Relaxed surfaces of MgS (Fm-3m)

Miller indices refer to the conventional cell with roughly a = 5.2 Å. A slab's termination, or an adsorbate's site, needn't be the most stable one. Unless it was free, the lattice is the bulk crystal's, which may come from another functional.

A (100) slab (4 Mg and 4 S atoms), relaxed in r2SCAN:
8
Lattice="3.6791 0 0 0 3.6791 0 0 0 22.1246" pbc="T T F"
S 1.84 1.84 7.085
Mg 0 0 7.29
Mg 1.84 1.84 9.691
S 0 0 9.795
S 1.84 1.84 12.33
Mg 0 0 12.434
Mg 1.84 1.84 14.835
S 0 0 15.04

A (100) slab with CO added as an adsorbate (1 C, 16 Mg, 1 O and 16 S atoms), relaxed in r2SCAN with the first 16 atoms held:
34
Lattice="7.3583 0 0 0 7.3583 0 0 0 22.1246" pbc="T T F"
S 1.84 1.84 5.835
S 5.519 1.84 5.835
S 1.84 5.519 5.835
S 5.519 5.519 5.835
Mg 0 0 6.04
Mg 3.679 0 6.04
Mg 0 3.679 6.04
Mg 3.679 3.679 6.04
Mg 1.84 1.84 8.441
Mg 5.519 1.84 8.441
Mg 1.84 5.519 8.441
Mg 5.519 5.519 8.441
S 0 0 8.545
S 3.679 0 8.545
S 0 3.679 8.545
S 3.679 3.679 8.545
S 1.839 1.843 11.074
S 5.518 1.842 11.105
S 1.839 5.522 11.065
S 5.518 5.522 11.075
Mg 3.68 0.005 11.176
Mg 7.356 0.005 11.177
Mg 3.681 3.68 11.177
Mg 7.355 3.681 11.178
Mg 1.836 1.848 13.57
Mg 1.836 5.526 13.57
Mg 5.518 5.526 13.57
Mg 5.513 1.843 13.655
S 0.013 3.702 13.785
S 3.663 3.701 13.785
S 0.013 7.352 13.784
S 3.662 7.352 13.783
C 5.511 1.862 15.967
O 5.506 1.88 17.092

A (100) slab with CO added as an adsorbate (1 C, 16 Mg, 1 O and 16 S atoms), relaxed in r2SCAN with the first 16 atoms held:
34
Lattice="7.3583 0 0 0 7.3583 0 0 0 22.1246" pbc="T T F"
S 1.84 1.84 5.835
S 5.519 1.84 5.835
S 1.84 5.519 5.835
S 5.519 5.519 5.835
Mg 0 0 6.04
Mg 3.679 0 6.04
Mg 0 3.679 6.04
Mg 3.679 3.679 6.04
Mg 1.84 1.84 8.441
Mg 5.519 1.84 8.441
Mg 1.84 5.519 8.441
Mg 5.519 5.519 8.441
S 0 0 8.545
S 3.679 0 8.545
S 0 3.679 8.545
S 3.679 3.679 8.545
S 1.84 1.839 11.101
S 5.519 1.839 11.075
S 1.84 5.518 11.075
S 5.519 5.518 11.071
Mg 0.002 0.002 11.179
Mg 3.677 0.002 11.179
Mg 0.002 3.677 11.179
Mg 3.677 3.677 11.179
Mg 1.84 1.84 13.646
Mg 5.519 1.839 13.572
Mg 1.84 5.519 13.572
Mg 5.519 5.518 13.572
S 3.686 3.686 13.786
S 7.351 3.686 13.786
S 3.687 7.351 13.786
S 7.351 7.351 13.786
O 1.841 1.825 16.143
C 1.842 1.783 17.27
